Relaxed surfaces of TaC2Zr2S2Li (P63mc)

Miller indices refer to the conventional cell with roughly a = 3.4 Å, c = 23.4 Å. A slab's termination, or an adsorbate's site, needn't be the most stable one. Unless it was free, the lattice is the bulk crystal's, which may come from another functional.

A (0001) slab (8 C, 4 Li, 8 S, 4 Ta and 8 Zr atoms), relaxed in r2SCAN with the first 22 atoms held:
32
Lattice="3.3715 0 0 0 5.8396 0 0 0 38.3534" pbc="T T F"
C 0 1.947 12.096
C 1.686 4.866 12.096
Ta 1.686 0.973 13.389
Ta 0 3.893 13.389
C 0 0 14.541
C 1.686 2.92 14.541
Zr 0 1.947 15.853
Zr 1.686 4.866 15.853
S 0 0 17.591
S 1.686 2.92 17.591
Li 1.686 0.973 19.177
Li 0 3.893 19.177
S 0 1.947 20.848
S 1.686 4.866 20.848
Zr 0 0 22.553
Zr 1.686 2.92 22.553
C 1.686 0.973 23.773
C 0 3.893 23.773
Ta 0 1.947 25.066
Ta 1.686 4.866 25.066
C 0 0 26.218
C 1.686 2.92 26.218
Li 1.686 4.903 8.103
S 1.686 1.017 9.18
S 0 3.847 9.152
Zr 0 0.008 10.872
Zr 1.686 2.913 10.894
Zr 1.686 0.967 27.544
Zr 0 3.9 27.527
S 1.686 2.966 29.282
S 0 5.798 29.255
Li 0 1.911 30.345

A (0001) slab (4 C, 2 Li, 4 S, 2 Ta and 4 Zr atoms), relaxed in r2SCAN with the first 9 atoms held:
16
Lattice="3.3715 0 0 -1.6858 2.9198 0 0 0 36.6823" pbc="T T F"
C 0 0 12.87
Zr 0 1.947 14.182
S 0 0 15.92
Li 1.686 0.973 17.506
S 0 1.947 19.177
Zr 0 0 20.882
C 1.686 0.973 22.102
Ta 0 1.947 23.395
C 0 0 24.547
S 1.686 0.973 7.481
Zr 0 0 9.085
C 0 1.947 10.408
Ta 1.686 0.973 11.68
Zr 1.686 0.973 25.824
S 0 0 27.647
Li 0 1.947 28.8
